Relaxed structures from a DFT study of C on S's site in free-standing monolayer SnS (puckered)

They can include metastable forms and reference structures, such as a clean host or a free molecule. Learned potentials proposed many of the starting structures, and made any amorphous part.

A slab (CS49Sn50, charge +2), relaxed in r2SCAN+rVV10:
100
Lattice="19.7938 0 0 0 21.7673 0 0 0 19" pbc="T T F"
Sn 19.27 0.462 7.598
Sn 15.651 0.138 8.287
Sn 0.044 4.4 8.327
Sn 0.006 12.991 8.333
Sn 0.038 17.328 8.253
Sn 15.88 17.476 8.331
Sn 8.013 0.007 8.409
Sn 4.215 0.206 8.445
Sn 7.898 4.336 8.379
Sn 3.93 4.354 8.419
Sn 11.766 4.43 8.367
Sn 15.679 4.472 8.371
Sn 11.852 8.629 8.415
Sn 0.028 8.688 8.357
Sn 3.954 8.692 8.363
Sn 7.848 8.717 8.385
Sn 15.877 8.693 8.368
Sn 3.967 13.014 8.357
Sn 7.974 12.99 8.397
Sn 11.919 13.048 8.395
Sn 15.846 13.018 8.359
Sn 3.986 17.35 8.383
Sn 7.963 17.419 8.384
Sn 11.915 17.427 8.389
Sn 11.837 21.757 8.357
S 17.746 20.308 8.548
S 1.983 2.55 8.594
S 17.844 15.69 8.746
S 5.839 2.509 8.801
S 17.987 2.495 8.767
S 13.745 2.743 8.82
S 13.974 6.796 8.815
S 2.001 6.942 8.82
S 5.915 6.954 8.835
S 9.824 6.958 8.827
S 17.823 6.951 8.788
S 9.995 11.233 8.821
S 1.984 11.283 8.812
S 5.969 11.307 8.836
S 13.856 11.29 8.818
S 17.814 11.266 8.795
S 2.01 15.619 8.767
S 5.936 15.67 8.802
S 9.923 15.693 8.833
S 13.945 15.744 8.828
S 9.915 19.996 8.844
S 5.998 20.093 8.832
S 13.834 20.063 8.795
S 9.858 2.649 8.856
S 1.702 20.447 8.903
C 0.869 0.081 9.314
S 0.052 17.957 10.749
S 15.732 0.598 10.841
S 11.829 0.449 10.892
S 7.896 0.461 10.948
Sn 1.511 1.54 10.938
S 16.008 4.584 10.932
S 3.925 4.71 10.948
S 7.823 4.731 10.907
S 0.024 4.779 10.866
S 11.802 4.874 10.924
S 0.004 9.1 10.898
S 3.963 9.135 10.905
S 15.845 9.116 10.905
S 7.92 9.151 10.931
S 3.964 13.467 10.9
S 7.97 13.463 10.927
S 11.932 13.537 10.928
S 15.876 13.487 10.892
S 19.791 13.47 10.868
S 3.943 17.911 10.911
S 7.919 17.855 10.925
S 11.939 17.866 10.931
S 16.01 18.061 10.861
S 3.905 0.427 10.97
S 11.963 8.969 10.958
Sn 17.936 19.815 11.068
Sn 17.6 2.418 11.3
Sn 17.888 6.515 11.328
Sn 13.899 10.844 11.348
Sn 17.836 10.855 11.343
Sn 1.975 15.181 11.313
Sn 5.97 15.172 11.344
Sn 17.845 15.233 11.293
Sn 13.902 19.656 11.341
Sn 5.878 2.217 11.395
Sn 9.854 2.173 11.402
Sn 13.718 2.238 11.359
Sn 1.98 6.49 11.367
Sn 5.855 6.484 11.373
Sn 9.771 6.525 11.377
Sn 13.751 6.584 11.357
Sn 1.979 10.844 11.356
Sn 9.921 10.81 11.354
Sn 5.919 10.876 11.38
Sn 9.942 15.249 11.367
Sn 13.91 15.244 11.353
Sn 2.044 19.557 11.402
Sn 6.003 19.63 11.367
Sn 9.938 19.562 11.39

A slab (CS49Sn50, charge +2), relaxed in r2SCAN+rVV10:
100
Lattice="19.7938 0 0 0 21.7673 0 0 0 19" pbc="T T F"
Sn 0.213 21.452 7.579
Sn 4.02 21.664 8.066
Sn 11.929 0.009 8.228
Sn 7.949 4.337 8.24
Sn 3.87 8.686 8.235
Sn 7.78 8.721 8.242
Sn 19.754 13.003 8.235
Sn 3.87 13.069 8.2
Sn 3.988 17.309 8.187
Sn 19.758 17.33 8.159
Sn 7.992 17.391 8.209
Sn 11.945 17.433 8.245
Sn 7.961 21.73 8.18
Sn 15.95 0.128 8.306
Sn 11.759 4.437 8.278
Sn 19.75 4.521 8.302
Sn 15.851 8.641 8.325
Sn 19.765 8.743 8.326
Sn 11.715 8.851 8.299
Sn 11.929 13 8.257
Sn 15.839 13.021 8.272
Sn 7.824 13.126 8.251
Sn 15.885 17.426 8.256
S 1.754 2.509 8.434
Sn 15.701 4.488 8.357
Sn 4.107 4.55 8.371
S 2.094 19.822 8.494
S 5.923 2.671 8.623
S 10.063 11.063 8.628
S 6.088 15.493 8.643
S 1.967 15.65 8.632
S 5.965 19.978 8.589
S 9.938 20.016 8.636
S 9.882 2.596 8.707
S 13.744 2.763 8.72
S 14.152 6.589 8.737
S 5.806 6.846 8.696
S 1.933 6.943 8.742
S 9.773 7.094 8.712
S 1.957 11.29 8.712
S 13.857 11.282 8.741
S 17.802 11.264 8.728
S 5.889 11.399 8.661
S 17.794 15.61 8.684
S 9.963 15.692 8.674
S 13.926 15.7 8.705
S 13.98 20.119 8.686
S 17.958 20.195 8.683
S 17.832 6.983 8.811
S 18.605 2.098 8.985
C 0.464 1.3 9.141
S 3.865 0.402 10.573
S 7.86 0.396 10.716
S 3.942 13.533 10.745
S 4.015 17.749 10.734
S 0.017 17.796 10.692
S 7.926 17.86 10.737
S 11.866 0.425 10.769
S 15.801 0.605 10.846
S 7.87 4.767 10.786
S 11.722 4.921 10.825
S 12.082 8.851 10.838
S 3.936 9.14 10.757
S 7.79 9.218 10.769
S 8.086 13.313 10.798
S 0 13.468 10.768
S 11.897 13.5 10.787
S 15.834 13.453 10.812
S 11.941 17.896 10.776
S 15.954 17.948 10.8
S 16.22 4.36 10.881
S 3.928 4.718 10.899
S 0.092 4.812 10.86
S 0.001 9.133 10.867
S 15.841 9.131 10.856
Sn 1.681 1.883 10.981
Sn 2.036 19.487 11.037
Sn 5.83 2.116 11.149
Sn 5.975 19.592 11.142
Sn 9.829 2.114 11.231
Sn 5.815 10.937 11.213
Sn 9.747 10.953 11.167
Sn 1.94 15.244 11.194
Sn 5.967 15.165 11.179
Sn 9.966 15.242 11.205
Sn 13.887 15.218 11.234
Sn 17.817 15.198 11.227
Sn 9.925 19.599 11.185
Sn 17.933 19.608 11.18
Sn 13.909 19.655 11.222
Sn 13.746 2.246 11.254
Sn 17.868 6.443 11.34
Sn 5.894 6.46 11.28
Sn 2.013 6.557 11.308
Sn 9.736 6.591 11.267
Sn 13.647 6.671 11.264
Sn 13.88 10.822 11.282
Sn 1.957 10.881 11.261
Sn 17.809 10.88 11.282
Sn 17.724 2.296 11.421

A slab (CS49Sn50, charge +2), relaxed in r2SCAN+rVV10:
100
Lattice="19.7938 0 0 0 21.7673 0 0 0 19" pbc="T T F"
Sn 0.193 21.543 7.455
Sn 4.084 21.713 7.877
Sn 19.764 17.243 8.071
S 2.103 19.833 8.078
Sn 8.008 21.729 8.108
Sn 11.951 0.01 8.173
S 1.752 2.416 8.206
Sn 7.893 4.33 8.188
Sn 3.92 13.032 8.234
Sn 4.035 17.278 8.157
Sn 7.993 17.386 8.21
Sn 11.952 17.409 8.241
Sn 15.893 17.415 8.247
Sn 15.981 0.134 8.252
Sn 3.868 4.234 8.342
Sn 11.765 4.439 8.251
Sn 19.738 4.369 8.336
Sn 15.709 4.503 8.297
Sn 3.889 8.616 8.251
Sn 0.019 8.681 8.342
Sn 7.748 8.681 8.272
Sn 11.709 8.809 8.34
Sn 7.908 13.022 8.302
Sn 11.954 13.011 8.323
Sn 15.86 12.988 8.318
Sn 19.786 12.964 8.263
Sn 15.896 8.644 8.377
S 5.991 20.001 8.492
S 5.913 2.587 8.566
S 9.881 2.614 8.649
S 2.001 15.62 8.608
S 9.974 20.008 8.596
S 14.012 20.136 8.636
S 17.976 20.167 8.55
S 13.768 2.766 8.679
S 5.841 6.853 8.699
S 9.777 7.051 8.728
S 10.066 11.093 8.7
S 1.986 11.282 8.746
S 5.934 11.35 8.711
S 6.065 15.534 8.695
S 17.8 15.589 8.689
S 9.969 15.681 8.692
S 13.948 15.689 8.729
S 14.159 6.607 8.751
S 1.957 6.876 8.755
S 17.858 6.966 8.823
S 17.824 11.238 8.773
S 13.864 11.266 8.795
S 18.744 1.968 9.146
C 0.653 1.247 9.165
S 3.894 0.409 10.411
S 7.888 0.394 10.646
S 0.041 17.847 10.593
Sn 1.921 19.586 10.574
S 11.894 0.44 10.711
S 7.844 4.692 10.744
S 7.908 17.911 10.72
S 3.89 17.951 10.682
S 15.846 0.584 10.8
S 16.285 4.32 10.808
S 11.739 4.881 10.81
S 3.953 9.108 10.778
S 7.829 9.177 10.818
S 8.084 13.338 10.848
S 0.027 13.47 10.793
S 3.975 13.513 10.776
S 11.917 13.526 10.848
S 11.961 17.91 10.76
S 15.985 17.992 10.779
S 3.915 4.595 10.856
S 0.15 4.697 10.897
S 12.066 8.832 10.881
S 0.036 9.088 10.886
S 15.857 9.106 10.914
S 15.857 13.447 10.858
Sn 5.846 2.127 11.099
Sn 5.96 19.706 11.063
Sn 17.941 19.679 11.058
Sn 1.479 0.851 11.208
Sn 9.849 2.119 11.171
Sn 13.782 2.237 11.206
Sn 5.85 6.371 11.239
Sn 9.782 10.874 11.235
Sn 6.023 15.12 11.218
Sn 1.977 15.239 11.177
Sn 17.837 15.176 11.236
Sn 9.98 15.27 11.227
Sn 9.927 19.617 11.15
Sn 13.92 19.686 11.181
Sn 2.036 6.447 11.316
Sn 17.947 6.364 11.338
Sn 9.72 6.515 11.266
Sn 13.654 6.635 11.275
Sn 1.989 10.835 11.29
Sn 13.899 10.798 11.327
Sn 17.852 10.83 11.322
Sn 5.837 10.88 11.259
Sn 13.91 15.235 11.263
Sn 17.723 2.274 11.545

A slab (CS49Sn50, charge +2, net moment 2 μB), relaxed in r2SCAN+rVV10:
100
Lattice="19.7938 0 0 0 21.7673 0 0 0 19" pbc="T T F"
Sn 19.298 0.284 7.553
Sn 4.2 0.148 8.231
Sn 15.619 0.135 8.199
Sn 7.901 4.34 8.228
Sn 0.019 4.398 8.155
Sn 4.022 4.452 8.183
Sn 7.986 0.005 8.3
S 2.042 2.708 8.292
Sn 11.735 4.441 8.273
Sn 15.651 4.522 8.291
Sn 0.025 8.706 8.276
Sn 3.953 8.716 8.265
Sn 11.841 8.703 8.35
Sn 15.887 8.704 8.319
Sn 7.866 8.765 8.293
Sn -0.001 13.004 8.295
Sn 3.96 13.022 8.304
Sn 15.856 13.033 8.324
Sn 0.048 17.354 8.292
Sn 7.957 17.418 8.323
Sn 11.902 17.42 8.336
Sn 15.859 17.461 8.278
Sn 11.813 21.763 8.262
Sn 7.987 12.985 8.351
Sn 11.944 13.075 8.357
Sn 3.991 17.313 8.36
S 17.675 20.203 8.412
S 18.152 2.318 8.693
S 5.918 2.572 8.65
S 9.851 2.635 8.74
S 13.732 2.767 8.709
S 14.031 6.75 8.727
S 2 6.944 8.679
S 5.941 7.011 8.737
S 9.852 7.036 8.747
S 17.829 6.982 8.724
S 1.995 15.609 8.747
S 17.846 15.705 8.717
S 5.969 20.057 8.72
S 13.809 20.061 8.709
S 10.04 11.206 8.761
S 1.982 11.3 8.762
S 5.967 11.322 8.773
S 13.867 11.32 8.787
S 17.815 11.273 8.754
S 5.958 15.633 8.753
S 9.908 15.691 8.792
S 13.921 15.722 8.792
S 9.903 19.995 8.751
S 1.94 20.249 8.938
C 0.887 21.537 9.207
Sn 1.535 1.55 10.503
S 15.713 0.585 10.745
S 0.057 4.739 10.718
S 3.956 4.719 10.741
S 3.921 0.527 10.75
S 7.873 0.456 10.829
S 11.823 0.468 10.794
S 16.088 4.5 10.828
S 7.854 4.774 10.764
S 11.786 4.89 10.828
S 0.02 9.089 10.825
S 3.957 9.124 10.812
S 19.782 13.467 10.835
S 19.785 17.903 10.804
S 15.981 18.074 10.802
S 12.029 8.938 10.899
S 15.851 9.117 10.861
S 7.924 9.176 10.852
S 8 13.415 10.883
S 3.974 13.466 10.852
S 11.922 13.544 10.895
S 15.87 13.486 10.857
S 3.962 17.833 10.889
S 7.898 17.891 10.859
S 11.916 17.877 10.871
Sn 17.905 19.84 10.956
Sn 5.87 2.287 11.23
Sn 13.711 2.265 11.248
Sn 17.63 2.346 11.218
Sn 17.917 6.449 11.246
Sn 1.998 6.461 11.218
Sn 9.825 2.177 11.285
Sn 5.864 6.486 11.262
Sn 9.764 6.547 11.29
Sn 13.718 6.617 11.269
Sn 1.977 10.825 11.301
Sn 9.918 10.819 11.293
Sn 13.925 10.85 11.317
Sn 17.852 10.834 11.297
Sn 5.902 10.867 11.315
Sn 1.976 15.155 11.291
Sn 5.983 15.15 11.295
Sn 13.908 15.248 11.317
Sn 17.836 15.232 11.268
Sn 9.942 15.251 11.324
Sn 9.919 19.598 11.302
Sn 5.98 19.66 11.267
Sn 13.873 19.675 11.261
Sn 2.012 19.417 11.447

A slab (CS49Sn50, charge +2), relaxed in r2SCAN+rVV10:
100
Lattice="19.7938 0 0 0 21.7673 0 0 0 19" pbc="T T F"
S 17.784 2.891 7.601
Sn 0.105 21.628 7.566
Sn 0.119 4.456 7.79
Sn 15.661 4.581 7.858
Sn 4.031 0.002 7.974
Sn 15.972 0.021 8.071
Sn 11.826 4.325 8.113
Sn 19.776 17.225 8.076
S 2.032 19.948 8.138
Sn 11.946 0.05 8.211
Sn 7.933 4.358 8.214
Sn 11.791 8.747 8.228
Sn 15.785 8.789 8.155
Sn 19.749 8.789 8.191
Sn 19.785 13.009 8.244
Sn 3.994 17.347 8.201
Sn 7.97 21.745 8.169
Sn 7.856 8.609 8.301
Sn 3.91 8.673 8.3
Sn 3.981 13.021 8.315
Sn 15.773 13.041 8.255
Sn 11.809 13.054 8.349
Sn 11.884 17.414 8.335
Sn 15.828 17.38 8.264
Sn 7.943 17.451 8.322
S 13.889 2.641 8.43
Sn 7.846 13.013 8.402
S 1.572 2.287 8.475
Sn 3.926 4.414 8.452
S 17.793 7.013 8.465
S 17.912 20.031 8.5
S 9.891 2.581 8.617
S 13.783 7.04 8.568
S 2.003 15.593 8.648
S 5.958 20.004 8.557
S 5.88 2.695 8.652
S 5.811 6.8 8.69
S 9.863 6.922 8.699
S 1.891 6.972 8.685
S 2.012 11.296 8.716
S 13.795 11.298 8.724
S 17.771 11.309 8.684
S 17.789 15.587 8.669
S 9.949 20.067 8.68
S 14.028 20.171 8.727
S 5.898 11.207 8.82
S 9.815 11.294 8.771
S 5.957 15.715 8.81
S 9.924 15.689 8.798
S 13.85 15.668 8.769
C 0.552 1.118 9.44
Sn 18.453 2.158 9.834
S 19.462 4.405 10.414
S 15.796 4.782 10.435
S 3.926 0.416 10.512
S 16.444 0.926 10.559
S 0.018 17.828 10.604
Sn 1.868 19.584 10.619
S 7.869 0.459 10.703
S 11.993 0.542 10.721
S 11.931 4.702 10.671
S 15.819 9.071 10.717
S 19.743 9.166 10.742
S 3.826 18.008 10.737
S 7.914 4.715 10.772
S 7.862 9.002 10.846
S 11.838 9.088 10.789
S 0 13.431 10.784
S 3.966 13.481 10.85
S 15.811 13.462 10.807
S 15.928 17.9 10.796
S 7.925 17.966 10.834
S 3.855 4.794 10.95
S 3.833 8.958 10.885
S 7.878 13.489 10.942
S 11.844 13.455 10.896
S 11.96 17.976 10.858
Sn 13.993 2.428 10.983
Sn 17.771 6.4 10.965
Sn 17.884 19.623 11.024
Sn 13.87 6.52 11.083
Sn 5.922 19.753 11.13
Sn 5.874 2.169 11.169
Sn 9.936 2.161 11.164
Sn 9.92 6.425 11.222
Sn 2.059 6.712 11.209
Sn 13.842 10.8 11.245
Sn 17.748 10.847 11.225
Sn 1.891 10.881 11.25
Sn 1.966 15.196 11.204
Sn 17.798 15.162 11.217
Sn 9.916 19.695 11.232
Sn 13.928 19.661 11.245
Sn 5.957 6.449 11.263
Sn 5.905 10.733 11.329
Sn 9.867 10.785 11.291
Sn 5.919 15.226 11.333
Sn 9.881 15.225 11.327
Sn 13.837 15.187 11.295
Sn 1.53 0.708 11.434

A slab (CS49Sn50), relaxed in r2SCAN+rVV10:
100
Lattice="19.7938 0 0 0 21.7673 0 0 0 19" pbc="T T F"
Sn 4.037 0.005 7.685
Sn 0.087 0.154 7.654
Sn 0.021 4.343 7.687
Sn 11.901 4.336 7.943
Sn 15.799 4.388 7.894
Sn 3.959 17.378 7.881
Sn 7.925 17.378 7.905
Sn 11.891 17.417 7.939
Sn 19.77 17.355 7.856
S 2.017 20.064 7.928
Sn 11.889 21.723 7.856
Sn 7.961 21.751 7.853
Sn 15.842 21.753 7.883
Sn 7.935 4.401 7.959
Sn 3.927 8.674 8.03
Sn 7.864 8.651 8.025
Sn 11.852 8.721 8.012
Sn 15.803 8.739 7.979
Sn 19.778 8.712 7.994
Sn 3.96 13.017 7.986
Sn 19.786 13.026 7.984
Sn 7.891 13.068 8.023
Sn 11.857 13.09 8.029
Sn 15.817 13.063 8.006
Sn 15.877 17.489 7.989
S 17.823 2.688 8.111
Sn 3.811 4.218 8.193
S 5.983 20.002 8.218
S 9.901 2.631 8.34
S 13.876 2.598 8.329
S 1.976 15.658 8.339
S 9.894 20.009 8.302
S 13.828 19.951 8.265
S 17.933 20.151 8.322
S 1.693 2.393 8.4
S 5.928 2.679 8.371
S 5.869 6.877 8.428
S 1.953 6.954 8.448
S 9.877 6.961 8.434
S 13.828 7.003 8.414
S 17.786 6.995 8.356
S 1.975 11.3 8.435
S 17.798 11.318 8.433
S 9.876 11.353 8.442
S 9.888 15.623 8.372
S 5.902 15.685 8.402
S 13.927 15.745 8.414
S 17.816 15.67 8.401
S 5.922 11.288 8.456
S 13.839 11.334 8.456
C 0.729 1.328 9.529
S 4.102 0.383 10.23
S 19.739 4.723 10.279
S 15.797 0.283 10.391
S 7.922 0.435 10.384
S 11.889 0.405 10.382
S 15.827 4.747 10.437
S 0.041 17.919 10.373
S 7.901 17.868 10.412
S 11.873 17.856 10.445
S 3.877 17.994 10.414
Sn 1.922 19.62 10.392
Sn 18.671 2.223 10.511
S 7.913 4.752 10.508
S 11.882 4.756 10.48
S 7.889 9.111 10.548
S 15.825 9.133 10.523
S 19.772 9.142 10.526
S 11.846 9.151 10.546
S 0.003 13.498 10.51
S 3.945 13.504 10.507
S 7.886 13.537 10.549
S 15.838 13.53 10.535
S 15.938 18.011 10.518
S 3.928 9.095 10.567
S 11.889 13.564 10.552
S 3.899 4.705 10.671
Sn 9.918 19.566 10.85
Sn 5.955 19.711 10.784
Sn 13.923 19.779 10.835
Sn 17.841 19.769 10.82
Sn 9.944 2.137 10.856
Sn 13.969 2.074 10.852
Sn 5.97 2.165 10.88
Sn 13.873 6.467 10.929
Sn 17.78 6.454 10.865
Sn 1.973 15.244 10.884
Sn 5.927 15.244 10.933
Sn 17.82 15.232 10.928
Sn 9.894 15.326 10.913
Sn 13.854 15.302 10.942
Sn 1.929 6.45 10.957
Sn 5.915 6.463 10.965
Sn 9.917 6.477 10.955
Sn 5.909 10.846 10.979
Sn 1.956 10.858 10.966
Sn 9.866 10.869 10.964
Sn 13.846 10.866 10.974
Sn 17.795 10.864 10.962
Sn 1.823 0.719 11.346

A slab (CS49Sn50), relaxed in r2SCAN+rVV10:
100
Lattice="19.7938 0 0 0 21.7673 0 0 0 19" pbc="T T F"
Sn 19.572 0.177 7.713
Sn 15.701 0.052 8.185
Sn 0.036 4.201 8.175
Sn 3.954 4.334 8.164
Sn 7.876 4.365 8.173
Sn 11.726 4.483 8.195
Sn 0.007 8.683 8.217
Sn 3.895 8.681 8.177
Sn 15.894 8.664 8.219
Sn 7.783 8.795 8.183
Sn 11.731 8.875 8.23
Sn 7.931 12.98 8.189
Sn 3.892 13.076 8.193
Sn 11.976 13.126 8.214
Sn 15.899 13.132 8.229
Sn 19.786 13.079 8.214
Sn 7.983 17.397 8.187
Sn 11.894 17.367 8.184
Sn 0.057 17.533 8.244
Sn 11.864 21.737 8.207
Sn 4.063 21.76 8.157
Sn 7.933 21.755 8.213
Sn 15.674 4.505 8.255
Sn 4.047 17.308 8.283
Sn 15.848 17.469 8.264
S 2.049 2.549 8.412
S 17.689 20.118 8.402
S 5.952 2.612 8.608
S 9.848 2.655 8.634
S 13.694 2.804 8.62
S 14.096 6.706 8.611
S 1.96 6.929 8.621
S 5.889 6.998 8.636
S 17.841 6.961 8.647
S 9.801 7.14 8.627
S 10.045 11.127 8.563
S 17.831 11.336 8.643
S 5.879 11.371 8.623
S 13.928 11.394 8.632
S 6.036 15.558 8.587
S 9.895 15.639 8.618
S 13.828 15.603 8.584
S 17.906 15.781 8.65
S 5.979 19.984 8.638
S 9.899 20.006 8.623
S 18.146 2.194 8.683
S 1.96 11.336 8.65
S 1.984 15.715 8.673
S 13.824 20.001 8.657
S 2.001 20.165 8.852
C 0.813 21.33 9.619
S 4.012 0.43 10.682
S 7.891 0.441 10.737
S 11.814 0.459 10.719
S 15.651 0.576 10.715
Sn 1.576 1.376 10.723
S 0.043 4.71 10.709
S 3.948 4.726 10.709
S 7.87 4.845 10.698
S 11.739 4.985 10.73
S 0.003 9.136 10.75
S 3.917 9.15 10.704
S 15.861 9.165 10.738
S 7.846 9.257 10.719
S 8.04 13.311 10.712
S 0.009 13.516 10.739
S 3.954 13.535 10.735
S 11.883 13.467 10.727
S 7.963 17.833 10.719
S 11.868 17.799 10.718
Sn 18.786 20.465 10.725
S 16.106 4.453 10.785
S 12.076 8.989 10.757
S 15.909 13.606 10.755
S 4.148 17.672 10.813
S 15.761 17.703 10.773
S 0.063 18.049 10.777
Sn 13.709 2.266 11.148
Sn 13.689 6.711 11.128
Sn 9.838 10.987 11.106
Sn 5.996 15.169 11.134
Sn 9.981 15.178 11.15
Sn 13.979 15.42 11.15
Sn 5.882 2.23 11.151
Sn 9.841 2.174 11.158
Sn 17.633 2.247 11.187
Sn 1.975 6.431 11.154
Sn 17.896 6.397 11.164
Sn 5.845 6.507 11.159
Sn 9.742 6.652 11.166
Sn 1.949 10.867 11.18
Sn 5.841 10.91 11.17
Sn 13.93 10.914 11.154
Sn 17.843 10.889 11.17
Sn 1.964 15.222 11.195
Sn 17.853 15.35 11.18
Sn 13.932 19.49 11.185
Sn 6.047 19.572 11.169
Sn 9.948 19.565 11.156
Sn 2.23 19.451 11.287

A slab (CS49Sn50), relaxed in r2SCAN+rVV10:
100
Lattice="19.7938 0 0 0 21.7673 0 0 0 19" pbc="T T F"
Sn 0.045 21.72 7.768
Sn 0.025 4.356 7.923
Sn 15.792 4.439 7.925
Sn 3.948 21.747 7.897
Sn 7.923 21.737 7.943
Sn 11.892 21.728 7.921
Sn 15.867 21.67 7.854
Sn 11.922 4.328 7.992
Sn 8.005 4.39 8.046
Sn 0 17.344 7.96
Sn 3.947 17.392 8.014
Sn 7.909 17.382 8.006
Sn 11.872 17.394 8.001
Sn 15.849 17.395 8.023
Sn 3.892 8.734 8.14
Sn 7.911 8.68 8.114
Sn 15.819 8.746 8.064
Sn 19.754 8.746 8.101
Sn 11.883 8.756 8.073
Sn -0.001 13.041 8.081
Sn 11.829 13.04 8.086
Sn 3.955 13.052 8.097
Sn 7.873 13.068 8.096
Sn 15.816 13.062 8.068
S 17.781 2.757 8.152
Sn 4.087 4.584 8.222
S 13.887 2.597 8.338
S 2.011 19.981 8.268
S 13.853 19.958 8.319
S 9.932 2.607 8.409
S 5.95 2.746 8.432
S 5.952 19.999 8.359
S 9.885 20.017 8.373
S 17.87 19.967 8.355
S 5.794 6.804 8.498
S 9.896 7 8.498
S 13.831 7.031 8.492
S 17.79 7.002 8.472
S 1.987 11.302 8.542
S 9.819 11.28 8.496
S 13.827 11.33 8.52
S 17.8 11.334 8.529
S 1.995 15.631 8.465
S 9.894 15.646 8.47
S 17.811 15.627 8.455
S 5.918 15.67 8.502
S 13.857 15.668 8.474
S 1.946 7.023 8.564
S 5.928 11.314 8.553
S 1.51 2.279 8.699
C 0.4 1.105 9.653
S 15.932 0.355 10.336
S 4.044 0.366 10.422
S 11.93 0.398 10.442
S 7.918 0.449 10.466
S 19.729 4.742 10.49
S 11.894 4.754 10.528
S 15.807 4.756 10.484
S 0.021 17.832 10.473
S 3.909 17.926 10.544
S 7.922 17.863 10.517
S 11.893 17.899 10.512
Sn 18.328 2.096 10.586
S 7.947 4.779 10.592
S 7.849 9.053 10.628
S 11.848 9.168 10.613
S 15.815 9.159 10.602
S 19.758 9.164 10.637
S 0.002 13.5 10.605
S 3.958 13.503 10.624
S 7.905 13.532 10.625
S 11.835 13.484 10.61
S 15.814 13.52 10.597
S 15.876 17.891 10.555
S 3.887 4.731 10.735
S 3.951 9.123 10.674
Sn 1.932 19.638 10.79
Sn 9.967 2.125 10.927
Sn 14.036 2.087 10.855
Sn 5.949 2.165 10.938
Sn 5.944 19.638 10.914
Sn 9.912 19.605 10.919
Sn 17.832 19.611 10.868
Sn 13.893 19.693 10.878
Sn 9.946 6.49 11.024
Sn 13.873 6.472 11.002
Sn 17.769 6.454 10.987
Sn 9.853 10.845 11.028
Sn 13.844 10.889 11.05
Sn 13.82 15.239 11.002
Sn 17.813 15.246 10.995
Sn 1.973 15.253 11.006
Sn 5.929 15.254 11.033
Sn 9.879 15.278 11.006
Sn 1.892 6.466 11.072
Sn 5.928 6.468 11.069
Sn 1.951 10.877 11.074
Sn 5.915 10.858 11.075
Sn 17.781 10.887 11.063
Sn 1.866 1.58 11.232

A slab (CS49Sn50), relaxed in r2SCAN+rVV10:
100
Lattice="19.7938 0 0 0 21.7673 0 0 0 19" pbc="T T F"
Sn 7.928 0.005 7.992
Sn 11.865 0.006 7.993
Sn 4.005 0.092 7.982
Sn 15.787 0.09 7.984
Sn 0 4.302 8.021
Sn 7.904 4.339 8.035
Sn 11.89 4.339 8.036
Sn 15.853 4.349 8.028
Sn 3.943 4.352 8.024
Sn 7.929 8.701 8.043
Sn 11.866 8.7 8.044
Sn 0 13.029 8.043
Sn 3.959 13.037 8.04
Sn 15.836 13.037 8.041
Sn 7.912 13.067 8.033
Sn 11.884 13.067 8.033
Sn 0.001 17.357 7.996
Sn 3.95 17.401 8.018
Sn 7.919 17.433 7.999
Sn 11.877 17.432 7.997
Sn 15.846 17.402 8.018
Sn 0 8.677 8.058
Sn 3.956 8.688 8.053
Sn 15.838 8.686 8.053
S 9.896 2.618 8.446
S 5.915 15.708 8.448
S 9.898 15.688 8.429
S 13.882 15.708 8.448
S 5.939 20.045 8.388
S 9.897 20.029 8.425
S 13.855 20.045 8.387
S 1.935 20.083 8.351
S 17.861 20.084 8.351
S 2.001 2.621 8.479
S 5.915 2.588 8.451
S 13.879 2.588 8.453
S 17.796 2.617 8.489
S 9.897 6.944 8.467
S 1.98 6.952 8.492
S 5.956 6.987 8.476
S 13.838 6.984 8.477
S 17.816 6.951 8.494
S 1.982 11.31 8.486
S 5.944 11.318 8.477
S 13.851 11.317 8.477
S 17.813 11.309 8.486
S 9.898 11.362 8.473
S 1.982 15.654 8.454
S 17.813 15.654 8.456
Sn 0.002 21.659 8.597
C 0.001 0.838 10.422
S 3.935 0.372 10.508
S 7.908 0.434 10.525
S 11.884 0.435 10.525
S 15.855 0.365 10.51
S 0.001 17.883 10.514
S 3.92 17.921 10.54
S 7.908 17.876 10.52
S 11.889 17.876 10.518
S 15.876 17.921 10.54
S 0.002 4.73 10.552
S 3.986 4.791 10.551
S 7.907 4.76 10.564
S 11.886 4.759 10.565
S 15.811 4.789 10.555
S 0.001 9.133 10.586
S 3.964 9.134 10.583
S 15.83 9.133 10.584
S 7.939 9.157 10.572
S 11.856 9.155 10.572
S 0 13.497 10.572
S 3.964 13.508 10.567
S 7.909 13.545 10.557
S 11.889 13.544 10.557
S 15.832 13.507 10.567
Sn 1.961 19.643 10.925
Sn 17.833 19.644 10.925
Sn 5.93 19.653 10.931
Sn 13.866 19.652 10.931
Sn 1.778 2.01 10.998
Sn 18.017 2.007 11.005
Sn 5.878 2.135 10.98
Sn 13.917 2.134 10.981
Sn 9.897 2.161 10.974
Sn 1.982 6.462 11.016
Sn 5.935 6.512 11.004
Sn 9.897 6.486 10.994
Sn 13.859 6.511 11.005
Sn 17.812 6.459 11.018
Sn 1.981 10.858 11.016
Sn 5.945 10.868 11.005
Sn 9.898 10.897 11.003
Sn 13.85 10.868 11.005
Sn 17.814 10.856 11.016
Sn 1.98 15.226 10.988
Sn 17.815 15.226 10.989
Sn 5.934 15.261 10.982
Sn 9.899 15.283 10.963
Sn 13.863 15.262 10.982
Sn 9.898 19.597 10.959
